Relaxed crystal structures

NaMnO2 (C2/m), relaxed in PBE:
{"group": "C2/m", "cell": {"a": 5.872, "b": 2.852, "c": 5.921, "beta": 114.76}, "sites": [["Mn", "2a", 0, 0, 0], ["Na", "2d", 0, 0.5, 0.5], ["O", "4i", 0.3027, 0, 0.7926]]}

NaMnCl3 (R-3), relaxed in PBE:
{"group": "R-3", "cell": {"a": 6.637, "c": 18.862}, "sites": [["Na", "6c", 0, 0, 0.3545], ["Mn", "6c", 0, 0, 0.1598], ["Cl", "18f", 0.323, 0.0309, 0.2433]]}

NaMn3O6 (C2/m), relaxed in PBE:
{"group": "C2/m", "cell": {"a": 4.938, "b": 8.546, "c": 5.998, "beta": 105.88}, "sites": [["Mn", "2a", 0, 0, 0], ["Mn", "4g", 0, 0.3323, 0], ["Na", "2d", 0, 0.5, 0.5], ["O", "4i", 0.2782, 0, 0.826], ["O", "8j", 0.2737, 0.3348, 0.8254]]}

NaMn3O6 (C2/m), relaxed in PBE:
{"group": "C2/m", "cell": {"a": 5.183, "b": 8.568, "c": 6.08, "beta": 108.27}, "sites": [["Mn", "2a", 0, 0, 0], ["Mn", "4g", 0, 0.3352, 0], ["Na", "2d", 0, 0.5, 0.5], ["O", "4i", 0.3084, 0, 0.814], ["O", "8j", 0.2665, 0.3344, 0.8351]]}

Na2Mn3F8 (R-3m), relaxed in PBE:
{"group": "R-3m", "cell": {"a": 6.486, "c": 15.949}, "sites": [["Na", "6c", 0, 0, 0.1451], ["Mn", "9e", 0.5, 0, 0], ["F", "6c", 0, 0, 0.4], ["F", "18h", 0.8176, 0.1824, 0.0733]]}

NaMn2F6 (C2/m), relaxed in PBE:
{"group": "C2/m", "cell": {"a": 5.616, "b": 9.203, "c": 4.933, "beta": 91.25}, "sites": [["Na", "2a", 0, 0, 0], ["Mn", "4h", 0, 0.3284, 0.5], ["F", "4i", 0.3699, 0, 0.2939], ["F", "8j", 0.1684, 0.1835, 0.7202]]}

NaMn2F6 (P42/mnm), relaxed in PBE:
{"group": "P4_2/mnm", "cell": {"a": 4.918, "c": 9.772}, "sites": [["Na", "2a", 0, 0, 0], ["Mn", "4e", 0, 0, 0.3321], ["F", "4f", 0.3208, 0.3208, 0], ["F", "8j", 0.2863, 0.2863, 0.3139]]}

NaMnO2 (P21/c), relaxed in PBE:
{"group": "P2_1/c", "cell": {"a": 5.56, "b": 3.177, "c": 5.122, "beta": 105.13}, "sites": [["Mn", "2a", 0, 0, 0], ["Na", "2d", 0.5, 0, 0.5], ["O", "4e", 0.8018, 0.9484, 0.2532]]}

NaMnP (P4/nmm), relaxed in PBE:
{"group": "P4/nmm", "origin": 2, "cell": {"a": 3.972, "c": 6.855}, "sites": [["Mn", "2a", 0.75, 0.25, 0], ["P", "2c", 0.25, 0.25, 0.1959], ["Na", "2c", 0.25, 0.25, 0.6426]]}

NaMn2F6 (P-1), relaxed in PBE:
{"group": "P-1", "cell": {"a": 5.152, "b": 3.341, "c": 7.959, "alpha": 74.81, "beta": 89.84, "gamma": 91.19}, "sites": [["Na", "1h", 0.5, 0.5, 0.5], ["Mn", "2i", 0.0217, 0.1744, 0.19], ["F", "2i", 0.2893, 0.0843, 0.3541], ["F", "2i", 0.8406, 0.6448, 0.2861], ["F", "2i", 0.8127, 0.2977, 0.9697]]}
